Relaxed structures: MgMo on amorphous HfSiO4

The learned potential PET-MAD made the oxide and the electrode by melting and quenching. DFT then relaxed the atoms toward forces of 0.1 eV/Å.

A periodic stack of oxide and electrode (Hf19Mg31Mo31O76Si19), relaxed in r2SCAN:
176
Lattice="10.5 0 0 0 10.5 0 0 0 27.3588" pbc="T T T"
O 0.884 0.878 0.299
O 7.345 7.342 0.264
Si 10 1.766 0.361
O 6.681 2.666 0.395
O 5.752 9.56 0.609
O 1.752 8.937 0.667
Hf 10.177 8.357 1.018
Hf 5.609 1.079 1.119
Si 6.913 8.601 1.202
O 0.073 6.471 1.307
O 3.62 6.933 1.326
O 8.374 9.33 1.392
O 3.556 1.072 1.609
O 5.616 5.239 1.605
O 9.484 1.84 1.874
O 8.623 4.745 1.926
Hf 1.906 10.366 2.084
Hf 6.858 3.891 2.225
O 3.141 4.391 2.204
Si 4.134 5.693 2.171
O 6.946 0.718 2.488
Si 9.693 5.791 2.483
O 0.04 9.747 2.536
O 5.311 2.592 2.618
O 6.5 8.034 2.679
Hf 8.785 0.329 3.023
Hf 3.431 2.621 2.976
O 8.947 7.158 3.062
O 2.762 9.175 3.403
O 1.699 1.351 3.578
O 0.095 5.254 3.714
O 4.285 6.118 3.721
Si 7.648 7.824 3.808
O 6.815 4.387 4.181
O 8.113 9.26 4.378
O 9.018 1.215 4.856
O 3.596 2.138 4.939
Si 2.501 8.72 4.924
O 7.158 6.888 5.011
Si 2.272 1.251 5.125
O 1.144 7.846 5.129
Si 3.913 6.233 5.279
Si 6.662 5.39 5.427
Hf 0.667 5.931 5.44
O 3.708 7.836 5.574
O 2.541 5.448 5.65
O 2.398 10.195 5.719
O 5.169 5.573 6.052
Mg 8.13 10.22 6.099
O 1.235 1.813 6.221
Hf 9.766 2.123 6.432
O 10.095 4.185 6.436
O 7.574 4.916 6.685
O 9.717 6.57 6.831
Si 9.05 5.137 7.297
Mg 1.379 0.275 7.602
Mg 9.617 8.26 7.848
Mg 6.623 1.558 8.216
Mo 9.128 0.55 8.752
O 9.099 4.832 8.862
Mg 6.685 8.924 9.45
Mg 1.822 8.62 9.506
Mo 8.885 2.92 9.781
Mg 3.784 0.865 10.022
Mo 0.713 0.982 10.232
Mg 4.036 6.489 10.319
Mg 5.697 3.582 10.352
Mg 9.849 5.923 10.422
Mo 9.384 8.909 10.488
Mo 6.836 0.793 11.012
Mg 2.92 3.664 11.245
Mg 6.907 6.594 11.461
Mo 0.129 3.164 11.603
Mo 9.491 0.454 11.875
Mg 4.523 9.213 12.037
Mo 7.792 2.932 12.077
Mg 1.407 8.823 12.223
Mo 5.094 1.563 12.623
Mo 9.302 7.883 12.699
Mo 1.824 1.178 12.805
Mo 7.417 9.525 12.927
Mo 0.685 5.416 13.082
Mo 8.685 5.087 13.224
Mo 5.754 4.019 13.353
Mg 3.544 6.142 13.577
Mo 9.912 2.545 13.906
Mo 2.103 3.379 13.888
Mo 7.301 1.327 14.038
Mo 10.211 10.128 14.293
Mg 6.467 6.97 14.377
Mo 1.126 7.32 14.724
Mo 2.381 9.925 14.702
Mg 5.239 9.793 14.849
Mo 9.247 6.978 15.023
Mg 4.297 2.117 15.227
Mo 7.483 3.677 15.152
Mo 8.187 9.387 15.497
Mo 10.291 4.441 15.693
Mo 1.446 1.682 15.824
Mo 2.273 4.748 16.008
Mo 9.377 1.291 16.183
Mg 5.094 4.839 16.263
Mg 3.293 7.575 16.525
Mg 0.49 9.22 16.822
Mg 6.471 1.25 16.926
Mg 7.736 6.069 17.133
Mo 3.34 10.447 17.085
Mg 0.281 6.371 17.542
Mg 5.877 8.627 17.463
Mo 1.048 3.516 17.796
Mg 3.693 2.565 18.068
Mg 8.714 3.279 18.054
Mo 1.277 1.024 18.189
O 7.117 7.379 18.468
Mg 8.846 10.433 18.6
Mg 2.73 5.509 18.899
Mg 3.337 10.008 19.836
Si 7.276 7.84 19.975
O 7.584 9.485 19.995
Mg 1.564 2.612 20.761
O 8.485 7.13 20.799
O 5.882 7.578 20.751
O 2.902 5.988 20.988
O 0.002 8.918 21.096
O 4.854 0.226 21.243
O 5.856 4.312 21.223
Hf 4.904 6.011 21.382
Si 9.778 7.591 21.635
Hf 6.886 10.459 21.601
O 0.306 6.37 21.678
O 7.081 1.935 21.881
O 2.447 10.155 21.883
Si 1.708 5.704 22.107
O 1.491 4.112 22.189
Si 6.659 3.476 22.346
Si 3.706 0.591 22.352
O 0.443 1.669 22.355
O 3.103 2.091 22.364
O 8.198 3.953 22.592
Hf 0.472 10.097 22.626
O 6.906 9.004 22.871
Hf 9.033 2.169 22.969
O 4.852 6.128 23.246
O 9.392 8.072 23.207
O 2.12 6.284 23.57
O 5.873 3.312 23.746
O 4.444 0.268 23.791
Hf 1.737 2.808 23.797
Si 7.922 8.396 23.951
O 1.277 8.997 24.123
O 10.239 3.264 24.446
O 10.205 0.414 24.61
O 7.494 6.985 24.555
O 7.891 1.643 24.671
O 2.958 3.858 24.799
Hf 3.891 5.557 24.882
O 2.368 1.205 25.009
Hf 0.972 7.197 25.128
O 8.023 9.485 25.158
Si 8.756 0.403 25.341
Si 3.904 0.645 25.275
Hf 6.424 2.952 25.658
Si 9.688 4.162 25.749
O 10.288 5.629 25.674
O 8.029 4.337 25.827
O 4.993 7.149 25.934
O 5.418 4.653 25.978
Hf 1.345 9.948 25.997
O 5.008 1.479 26.127
O 2.515 6.364 26.137
Hf 6.772 6.205 26.16
O 3.48 9.881 26.194
O 10.307 8.52 26.391
O 8.916 0.837 26.88
O 10.136 3.222 27.015
Hf 3.434 7.937 27.007

A periodic stack of oxide and electrode (Hf19Mg31Mo31O76Si19), relaxed in r2SCAN:
176
Lattice="10.5 0 0 0 10.5 0 0 0 26.9555" pbc="T T T"
Hf 9.881 4.554 0.131
O 2.463 10.264 0.428
O 5.106 0.631 0.54
O 8.814 0.841 0.486
O 1.327 4.161 0.544
O 1.693 7.392 0.475
O 3.754 5.151 0.59
O 3.463 2.464 0.838
O 7.43 8.703 1.002
Si 2.803 3.965 1.103
Hf 5.612 9.266 1.143
Hf 1.094 9.203 1.285
Hf 8.514 7.165 1.535
O 9.734 2.951 1.805
Si 9.489 1.363 1.853
O 9.501 5.375 1.995
O 0.346 0.528 2.221
O 6.011 3.591 2.151
O 6.889 6.169 2.163
Hf 4.955 2.007 2.278
O 9.929 8.297 2.616
O 4.549 8.484 2.639
O 3.002 3.828 2.73
O 6.158 0.343 2.751
Si 6.498 4.887 3.058
O 8.575 1.169 3.181
O 2.28 9.701 3.272
Hf 9.701 4.129 3.609
Si 7.383 0.245 3.81
O 0.963 5.139 3.789
Si 3.587 8.848 3.827
O 7.763 4.357 3.91
O 7.852 9.197 3.941
Si 2.046 3.993 4.032
O 5.276 5.289 4.091
Si 9.376 8.639 4.145
O 4.62 2.031 4.249
O 1.111 2.611 4.161
Hf 1.121 0.565 4.261
O 2.979 7.575 4.633
O 10.23 9.844 4.8
O 9.339 7.289 4.988
O 4.3 9.793 4.955
O 7.069 0.873 5.257
O 3.043 4.292 5.266
Si 4.547 4.88 5.465
O 9.847 4.301 5.747
O 2.082 0.236 6.043
Hf 5.57 1.908 5.975
Si 3.005 7.265 6.227
O 5.452 3.872 6.337
Hf 10.098 6.124 6.398
O 4.294 6.23 6.43
Si 3.547 10.1 6.375
O 1.544 6.824 6.728
O 3.403 8.626 7.069
O 4.44 0.701 7.15
Mg 9.938 3.469 7.71
Mg 6.087 6.538 7.892
Mg 1.046 0.789 7.95
Mg 8.359 0.947 8.082
Mg 6.919 3.785 8.672
Mg 0.93 7.562 8.655
Mo 8.884 6.11 9.068
Mg 4.161 1.504 9.301
Mg 3.393 4.779 9.506
Mg 6.887 8.893 9.828
Mo 1.393 2.79 9.948
Mo 0.453 5.003 10.029
Mg 4.104 8.008 10.218
Mg 9.735 9.624 10.167
Mo 6.331 6.165 10.632
Mo 7.158 1.102 10.688
Mg 2.183 10.406 10.882
Mg 5.428 3.393 11.252
Mg 8.531 4.15 11.287
Mo 8.572 7.135 11.375
Mg 1.237 7.374 11.451
Mo 5.174 0.225 11.798
Mg 10.207 1.602 12.05
Mo 2.682 2.56 12.18
Mg 3.854 5.757 12.278
Mo 7.947 9.832 12.446
Mo 0.975 4.469 12.531
Mo 6.012 7.874 12.559
Mo 3.629 8.784 12.874
Mo 7.352 2.088 13.017
Mo 9.749 6.179 13.364
Mo 0.317 9.415 13.511
Mo 6.501 4.936 13.579
Mo 2.757 0.357 13.709
Mo 4.826 2.357 13.845
Mo 9.131 3.475 14.017
Mo 1.892 6.979 14.091
Mo 8.069 7.85 14.263
Mo 9.121 0.465 14.434
Mo 1.337 2.275 14.533
Mo 3.301 4.259 14.606
Mg 5.96 10.059 14.615
Mo 5.12 6.653 14.79
Mo 0.524 4.756 15.22
Mo 8.075 5.301 15.507
Mo 10.478 7.961 15.484
Mg 3.385 8.904 15.795
Mo 3.774 1.62 15.917
Mg 6.842 2.304 15.899
Mo 5.03 4.607 16.241
Mg 1.038 0.105 16.254
Mo 2.397 6.144 16.278
Mg 9.681 2.599 16.661
Mg 6.86 7.439 16.949
Mg 8.553 9.811 16.9
Mg 2.153 3.482 17.209
Mg 10.023 5.935 17.569
Mg 5.335 10.222 17.694
Mg 1.467 8.248 18.2
Mg 4.307 6.512 18.302
Mg 7.22 4.758 18.359
Mg 4.792 2.786 18.585
O 0.969 8.91 20.041
O 0.252 1.133 20.102
O 10.227 3.752 20.619
O 4.714 2.923 20.701
O 7.822 4.883 20.664
O 10.037 6.427 20.776
Si 0.423 10.214 20.84
Si 0.448 2.407 21.143
O 2.068 2.629 21.196
Si 9.35 5.017 21.203
Hf 5.954 4.431 21.402
O 9.53 9.502 21.437
Si 3.575 2.353 21.723
Hf 0.591 7.747 21.826
O 4.72 5.828 21.921
O 3.809 0.789 22.027
O 2.617 8.119 22.121
O 1.311 10.224 22.218
O 10.264 1.829 22.5
O 9.496 4.971 22.846
O 1.4 6.009 22.773
O 3.845 3.265 23.057
O 6.752 4.053 23.148
Hf 3.413 6.616 23.149
O 7.033 0.255 23.16
O 7.409 7.965 23.224
Hf 8.627 9.533 23.193
Hf 3.155 9.867 23.179
O 1.143 3.575 23.636
Si 0.425 4.981 23.634
O 10.212 8.14 23.688
O 4.693 8.251 23.662
Hf 0.711 1.731 24.262
Si 6.198 7.954 24.303
Si 6.344 0.312 24.615
Si 3.645 3.63 24.634
O 2.123 0.244 24.651
O 9.461 0.279 24.692
O 4.728 0.473 24.657
O 3.38 5.25 24.738
O 2.311 7.594 24.871
Hf 6.632 4.537 25.025
O 6.106 6.488 25.006
O 0.243 5.485 25.165
O 6.608 9.28 25.236
O 2.591 2.6 25.325
O 5.051 3.413 25.42
O 7.23 1.395 25.489
Hf 0.352 7.598 25.595
O 9.965 2.437 25.746
Si 8.816 1.247 25.872
Hf 3.486 0.983 26.286
O 8.084 4.205 26.251
Hf 3.333 6.768 26.484
O 10.423 9.165 26.712
O 9.38 6.644 26.785
O 4.609 8.145 26.818

A periodic stack of oxide and electrode (Hf19Mg31Mo31O76Si19), relaxed in r2SCAN:
176
Lattice="10.5 0 0 0 10.5 0 0 0 26.6007" pbc="T T T"
O 5.096 8.914 0.204
Hf 0.644 1.928 0.477
O 3.054 4.892 0.49
Hf 9.806 5.476 0.701
O 9.302 1.421 0.773
O 0.788 6.826 0.851
Si 1.633 8.2 0.887
O 7.595 9 0.965
O 5.17 6.46 1.409
Si 4.663 8.012 1.483
O 8.424 6.418 1.642
O 3.06 7.965 1.687
O 0.77 9.316 1.733
O 1.772 1.721 2.106
O 7.081 2.053 2.086
Hf 4.001 5.069 2.111
O 10.388 4.111 2.168
O 4.29 2.861 2.303
Hf 7.645 7.923 2.637
O 5.525 8.474 2.787
Si 3.115 1.743 2.922
Si 5.849 2.719 2.874
O 3.958 0.388 2.985
O 6.04 4.345 3.143
Si 0.131 9.423 3.232
O 9.893 0.338 3.457
O 2.754 5.559 3.547
O 9.495 8.26 3.477
Si 10.103 4.134 3.739
Hf 8.149 1.089 3.872
O 7.22 9.881 3.892
O 8.502 3.922 4.016
O 5.948 1.835 4.224
O 7.485 6.381 4.247
O 1.323 9.234 4.301
Hf 5.156 9.989 4.269
O 2.893 2.382 4.39
Si 7.14 4.815 4.378
O 0.166 5.569 4.402
O 0.322 2.953 4.592
Si 1.798 5.696 4.847
O 3.849 8.673 4.904
Mg 9.322 7.104 5.169
Si 1.734 2.88 5.427
Si 2.338 8.655 5.423
O 1.899 7.082 5.65
O 6.513 4.134 5.689
O 8.028 1.416 5.799
O 2.071 4.432 5.819
O 4.934 0.427 6.086
Hf 6.133 2.248 6.38
O 1.759 1.894 6.673
O 2.209 9.521 6.796
Hf 3.313 0.795 7.325
O 4.486 2.511 7.479
Mg 8.174 8.228 7.534
Mg 8.71 0.944 7.665
Mg 0.841 8.982 8.365
Mg 4.452 3.858 8.92
Mg 3.368 6.65 8.96
Mg 5.408 8.959 9.125
Mg 6.47 6.391 9.416
Mg 6.203 1.234 9.514
Mg 7.843 3.679 9.628
Mg 1.535 2.062 10.119
Mg 9.394 7.141 10.15
Mg 0.198 4.607 10.219
Mg 8.016 9.611 10.183
Mg 3.042 9.898 10.47
Mo 1.581 7.294 11.03
Mo 2.849 4.718 11.094
Mg 0.188 10.157 11.183
Mg 4.123 2.148 11.338
Mo 4.201 7.462 11.547
Mo 5.365 4.906 11.553
Mo 5.649 10.162 11.895
Mo 6.808 2.575 12.104
Mg 8.126 5.401 12.069
Mo 6.757 7.834 12.059
Mo 9.432 2.92 12.499
Mo 8.178 0.189 12.713
Mo 1.532 3.27 12.758
Mo 0.356 5.754 12.816
Mo 9.327 8.263 12.791
Mo 2.628 0.613 13.115
Mo 1.607 8.591 13.167
Mo 2.966 6.02 13.338
Mo 0.175 0.883 13.746
Mo 4.141 3.72 13.68
Mo 4.197 8.87 13.742
Mo 5.479 1.264 13.968
Mo 5.704 6.446 14.068
Mo 6.843 4.027 14.203
Mo 8.416 6.766 14.597
Mg 6.791 9.219 14.612
Mo 8.167 1.613 14.735
Mo 9.419 4.394 14.673
Mo 0.52 7.097 15.007
Mo 2.795 1.922 15.111
Mg 1.686 4.51 15.4
Mo 3.008 7.246 15.491
Mg 9.43 9.495 15.504
Mo 4.408 0.101 15.763
Mo 4.38 4.968 15.935
Mg 1.79 9.766 15.9
Mo 5.657 2.774 16.172
Mg 0.187 1.944 16.487
Mg 7.069 5.519 16.712
Mo 8.124 2.956 16.795
Mg 5.306 8.019 16.824
Mg 6.903 0.449 17.335
Mg 9.976 5.102 17.465
Mg 3.226 2.644 17.705
Mg 2.43 6.249 17.927
Mg 6.125 3.539 18.916
O 0.844 5.646 18.924
Mg 9.099 2.346 19.289
O 0.07 7.91 20.06
Si 0.159 6.306 20.209
O 5.494 9.165 20.414
O 9.194 5.704 20.457
O 8.19 9.027 20.532
O 2.743 10.109 20.588
O 1.434 1.939 20.99
O 6.129 4.006 20.961
O 3.529 7.625 21.118
Si 6.802 8.477 21.15
Si 9.711 8.806 21.105
Si 3.99 9.173 21.117
O 0.037 10.206 21.107
O 9.134 3.036 21.161
Si 1.506 0.365 21.329
O 6.748 6.877 21.459
Hf 7.846 4.793 21.595
O 1.017 5.954 21.6
O 2.84 4.286 21.812
Hf 0.859 3.614 21.963
Hf 4.645 3.612 22.354
O 7.615 0.956 22.48
O 5.106 1.764 22.539
O 9.587 8.007 22.523
Hf 3.012 6.397 22.582
O 4.229 9.751 22.622
Si 8.461 2.307 22.721
O 6.647 8.934 22.741
O 1.696 0.271 23.027
O 10.079 1.872 23.022
O 4.804 5.531 23.017
O 9.97 4.746 23.092
O 1.717 7.996 23.296
Hf 5.976 0.269 23.439
O 7.355 5.467 23.575
Hf 0.128 6.686 23.611
Hf 6.096 7.077 23.574
O 1.627 2.846 23.736
Si 0.853 1.405 23.904
O 4.161 7.648 24.08
O 1.872 5.614 24.169
Hf 2.951 9.225 24.323
O 4.14 3.319 24.5
O 8.191 2.301 24.635
Hf 8.599 4.338 24.587
O 4.195 0.506 24.822
O 6.847 7.799 25.247
O 9.639 6.071 25.283
O 0.673 0.848 25.363
Hf 2.365 4.13 25.409
O 6.863 10.469 25.421
Si 4.223 1.985 25.532
O 2.04 8.793 26.035
O 0.501 3.739 26.174
Si 6.665 9.06 26.246
O 2.792 2.231 26.277
O 5.568 2.202 26.383
Hf 7.612 2.034 26.539
O 8.214 4.023 26.573

A periodic stack of oxide and electrode (Hf19Mg31Mo31O76Si19), relaxed in r2SCAN:
176
Lattice="10.5 0 0 0 10.5 0 0 0 26.2001" pbc="T T T"
Hf 3.668 5.478 0.041
O 8.992 1.938 0.227
O 3.584 3.543 0.215
Si 0.106 1.997 0.326
O 9.442 6.66 0.278
O 0.637 0.455 0.385
O 3.469 10.418 0.69
Hf 4.66 1.779 0.773
O 6.412 2.68 0.751
O 6.983 7.62 1.002
Si 7.949 2.8 1.119
O 8.439 4.313 1.142
O 1.665 5.235 1.126
Hf 0.668 6.923 1.066
O 9.716 8.96 1.27
O 0.599 2.693 1.723
Si 0.359 10.008 1.677
O 1.648 8.905 1.758
Hf 8.251 6.082 1.975
O 3.979 5.551 2.059
Si 3.174 9.582 2.065
O 5.829 0.516 2.158
O 4.326 8.489 2.22
Hf 2.519 3.786 2.307
O 3.535 2.168 2.36
O 8.168 1.992 2.612
O 10.146 6.274 2.773
O 0.126 0.336 3.005
Si 6.804 1.212 3.234
O 7.56 4.979 3.516
Hf 5.858 8.579 3.454
O 2.923 10.364 3.46
Si 3.888 5.969 3.638
O 7.862 7.694 3.575
Hf 10.316 2.235 3.7
O 1.094 3.913 3.823
O 2.424 6.732 3.84
O 7.323 10.321 4.019
O 5.155 6.827 4.128
O 3.565 4.444 4.178
O 6.25 2.213 4.324
Hf 0.735 6.062 4.547
Si 3.615 0.013 4.947
Si 8.756 7.635 4.931
O 4.951 9.599 4.85
O 9.185 3.435 4.993
Si 8.024 4.611 5.003
O 10.354 8.012 4.997
O 9.321 0.642 5.318
O 3.879 1.558 5.427
O 0.998 1.798 5.358
O 8.858 6.058 5.448
Si 7.885 10.426 5.58
Hf 2.518 3.299 5.694
O 8.012 8.761 5.935
O 6.903 4.214 6.082
O 1.398 5.051 6.067
O 2.599 9.925 6.081
Hf 0.596 10.164 6.094
Hf 5.721 2.559 6.242
O 6.944 0.751 6.578
Mg 9.867 2.297 6.669
O 4.195 3.786 6.675
Mg 1.121 4.973 7.968
Mg 8.583 8.578 7.976
Mg 2.92 10.428 8.348
Mg 4.187 6.683 8.541
Mg 7.618 1.181 8.617
Mo 10.442 0.113 8.743
Mo 3.751 3.882 8.737
Mo 6.585 4.093 8.867
Mg 1.067 7.989 8.985
Mg 9.456 3.383 9.158
Mg 1.678 2.307 9.695
Mg 5.936 9.637 9.943
Mo 5.231 2.482 9.977
Mg 9.553 6.16 10.091
Mg 6.893 6.921 10.101
Mo 2.141 5.472 10.391
Mo 9.047 9.389 10.53
Mg 3.33 8.118 10.949
Mo 1.182 10.13 10.925
Mo 7.599 4.072 11.143
Mg 4.818 5.215 11.141
Mo 9.646 1.571 11.211
Mo 7.138 1.115 11.596
Mg 4.071 0.524 11.718
Mo 0.308 4.158 11.679
Mo 0.606 7.682 11.912
Mo 3.082 3.267 11.997
Mo 8.486 7.923 12.363
Mo 1.276 1.575 12.777
Mo 5.831 3.08 12.833
Mo 6.976 5.862 12.902
Mo 2.266 6.049 12.869
Mo 6.899 9.775 13.201
Mo 9.395 10.486 13.183
Mo 8.882 2.814 13.291
Mo 9.433 5.558 13.311
Mg 2.332 9.33 13.468
Mg 4.808 7.572 13.628
Mo 4.064 4.549 14.018
Mo 1.168 3.873 14.051
Mg 3.688 1.597 14.381
Mo 6.984 1.523 14.568
Mg 0.102 7.888 14.634
Mo 7.463 4.398 14.995
Mg 7.811 7.374 15.188
Mg 1.069 0.37 15.575
Mo 9.655 2.416 15.768
Mg 5.47 9.807 15.837
Mo 5.439 3.2 15.92
Mo 10.148 4.927 15.941
Mg 2.359 6.178 15.896
Mg 8.674 10.163 15.982
Mg 5.454 6.155 16.243
Mg 2.358 3.224 16.528
Mo 7.467 2.179 17.15
Mo 8.001 4.505 17.339
Mg 9.914 7.358 17.448
Mg 4.647 1.445 18.059
Mg 10.237 1.507 18.346
Mg 5.003 4.346 18.447
Mg 0.723 4.838 18.751
O 10.344 8.44 19.127
O 7.81 9.434 19.629
O 6.229 1.106 19.711
O 4.513 2.915 19.808
O 9.991 0.47 19.959
Si 9.377 9.536 19.989
O 1.348 3.77 20.405
O 0.494 6.211 20.411
Si 0.531 7.808 20.536
Si 6.698 10.238 20.504
Si 5.776 2.354 20.732
O 5.351 9.337 20.674
O 7.024 3.364 20.946
O 1.759 8.563 21.142
O 2.529 0.945 21.312
Hf 2.946 2.848 21.309
O 9.658 8.489 21.363
O 3.785 4.644 21.779
O 7.301 0.223 21.918
Hf 0.457 4.799 21.979
O 4.511 7.156 22.043
Si 5.447 8.461 22.044
O 5.089 1.939 22.12
O 6.969 7.945 22.052
O 8.993 5.618 22.398
Hf 1.782 10.159 22.534
Hf 7.63 4 22.701
Si 4.573 5.663 22.692
O 1.69 3.3 22.938
O 9.751 3.309 22.885
Hf 8.579 7.476 22.963
O 6.065 5.197 23.074
O 1.123 6.226 23.177
O 0.398 0.864 23.288
O 5.176 9.493 23.288
Si 0.455 2.423 23.608
Hf 6.489 0.815 23.705
O 2.543 8.488 23.707
O 7.308 2.572 23.927
O 3.587 5.903 24.057
Si 2.25 6.949 24.051
O 9.679 8.454 24.275
O 7.301 7.357 24.721
Hf 3.877 9.767 24.855
O 4.891 0.995 25.024
O 7.502 10.202 25.039
O 0.617 2.731 25.195
O 4.731 7.953 25.6
O 2.022 6.949 25.659
Si 6.098 7.135 25.848
Hf 8.518 8.725 25.807
O 5.661 5.609 26.072

A periodic stack of oxide and electrode (Hf19Mg31Mo31O76Si19), relaxed in r2SCAN:
176
Lattice="10.5 0 0 0 10.5 0 0 0 27.6104" pbc="T T T"
O 4.131 0.465 0.018
Hf 8.442 6.156 0.109
O 1.784 9.524 0.091
O 4.63 8.155 0.384
O 10.08 2.525 0.546
O 7.065 4.814 0.715
Si 5.944 3.694 1.038
O 4.431 4.403 1.27
O 9.499 10.166 1.253
Hf 1.008 6.522 1.598
O 7.875 7.46 1.611
Si 1.939 9.664 1.707
O 3.142 6.418 1.815
Si 4.84 8.779 1.912
O 9.745 5.597 2.005
O 6.122 9.761 1.97
Hf 10.114 1.466 2.136
O 1.476 0.619 2.273
O 1.776 4.344 2.328
O 0.996 8.444 2.298
O 3.428 9.453 2.302
O 6.294 2.974 2.427
Si 3.297 4.89 2.385
Hf 7.992 9.37 2.379
O 8.238 1.221 2.951
O 5.147 7.62 2.996
Hf 8.156 6.156 3.439
Si 7.447 2.579 3.513
O 8.495 3.849 3.602
O 1.207 6.428 3.683
O 0.295 2.388 3.845
Hf 0.222 4.507 3.879
O 3.907 4.854 3.901
O 8.64 8.214 3.906
O 0.255 9.986 4.268
O 3.497 1.172 4.486
Hf 0.135 7.992 4.513
Hf 1.5 0.947 4.603
O 6.607 5.874 4.613
O 6.621 2.143 4.835
O 9.586 6 4.791
Hf 4.994 6.851 4.774
O 1.652 4.149 5.28
Si 3.184 4.565 5.431
Hf 4.88 1.742 5.665
O 5.442 8.424 5.836
O 3.452 6.068 6.016
O 4.101 3.466 6.161
O 0.739 8.274 6.391
O 1.419 0.527 6.555
O 3.032 8.872 6.682
Si 4.614 9.151 7.016
O 4.839 0.295 7.059
Mg 2.1 6.92 7.321
Si 1.585 9.532 7.44
Mg 1.222 1.542 8.399
O 4.942 8.645 8.501
Mg 9.463 9.396 8.716
Mg 4.239 0.26 9.205
Mg 1.98 4.668 9.581
Mg 6.533 8.629 9.725
Mo 1.46 9.699 9.928
Mo 0.746 7.276 10.038
Mg 3.681 7.566 10.04
Mg 8.182 5.984 10.148
Mg 7.765 0.775 10.332
Mg 9.87 3.175 10.271
Mg 5.301 4.398 10.614
Mg 2.576 2.05 11.012
Mo 9.056 8.489 11.321
Mo 0.066 0.506 11.621
Mo 4.183 9.779 11.847
Mo 10.383 5.562 11.93
Mg 5.66 1.726 12.029
Mo 7.794 3.764 12.113
Mo 5.953 6.969 12.082
Mo 1.519 8.052 12.204
Mg 2.913 5.372 12.386
Mo 6.806 9.335 12.626
Mo 0.479 3.159 12.925
Mo 2.172 0.19 13.093
Mo 8.446 1.314 13.091
Mo 8.279 6.567 13.116
Mo 6.017 4.804 13.52
Mo 3.987 7.965 13.466
Mo 9.861 9.086 13.488
Mg 3.631 2.842 13.869
Mo 0.688 6.168 14.134
Mo 8.977 4.173 14.343
Mg 4.963 0.051 14.529
Mo 6.836 2.437 14.614
Mo 0.115 1.185 14.673
Mo 1.918 8.827 14.833
Mo 6.485 7.945 15.036
Mo 1.265 3.717 15.287
Mg 3.826 5.75 15.339
Mo 7.827 10.148 15.346
Mo 9.019 7.173 15.414
Mg 2.625 0.943 16.109
Mo 10.349 9.453 16.09
Mo 8.69 2.065 16.203
Mg 7.016 5.274 16.348
Mo 9.885 4.613 16.563
Mg 4.91 2.964 16.682
Mg 4.106 8.658 16.735
Mg 1.43 6.821 16.781
Mo 6.195 0.204 17.119
Mo 6.864 8.216 17.504
Mg 0.431 1.927 17.832
Mg 2.308 4.245 17.916
Mg 9.49 7.386 18.126
Mg 8.688 10.451 18.253
Mg 4.856 6.269 18.515
Mg 1.319 9.588 18.49
Mg 8.065 3.133 18.68
Mg 3.47 1.394 19.054
Mg 6.076 9.52 19.864
Hf 7.513 6.212 20.111
O 9.502 7.149 20.084
O 8.383 4.286 20.347
O 5.541 5.647 20.378
O 0.607 9.399 20.398
O 2.553 1.473 21.11
Si 10.236 8.192 21.077
Hf 0.671 0.814 21.229
O 9.927 2.322 21.428
Si 9.266 3.786 21.649
O 4.476 3.114 21.89
Hf 4.405 5.071 21.874
O 2.514 5.533 21.896
O 7.493 6.985 21.925
O 9.118 9.041 21.917
O 6.473 9.465 21.924
O 10.445 4.844 21.961
O 0.711 7.398 22.067
Si 3.597 1.829 22.323
Si 7.677 8.49 22.399
Si 1.058 5.882 22.498
O 4.487 0.527 22.588
O 8.237 3.771 22.909
O 0.725 0.042 23.087
O 5.35 5.858 23.435
O 7.171 1.437 23.527
O 2.72 2.12 23.654
Hf 5.938 10.487 23.737
O 7.61 8.754 24.031
Si 7.532 2.911 24.081
O 1.038 5.923 24.117
O 3.616 4.388 24.403
O 6.202 3.674 24.622
Si 1.012 10.16 24.616
Si 5.153 4.902 24.718
Si 2.744 3.117 24.914
O 2.594 10.101 24.954
O 0.414 8.668 25.2
O 8.525 2.747 25.336
O 1.228 3.433 25.274
O 5.152 0.899 25.389
O 5.63 8.912 25.446
Si 7.21 8.46 25.612
O 0.202 0.574 25.751
Hf 0.941 6.73 25.858
O 2.909 7.529 26.041
O 5.098 5.504 26.208
O 7.506 6.991 26.181
O 3.442 2.642 26.293
Hf 10.118 3.188 26.305
Hf 3.787 9.466 26.359
O 9.81 5.154 26.532
O 8.167 9.455 26.466
Si 4.677 1.684 26.722
Hf 10.091 9.562 26.989
O 1.849 5.726 27.405
Hf 3.802 6.357 27.398
O 5.782 2.603 27.474
O 10.26 7.498 27.527
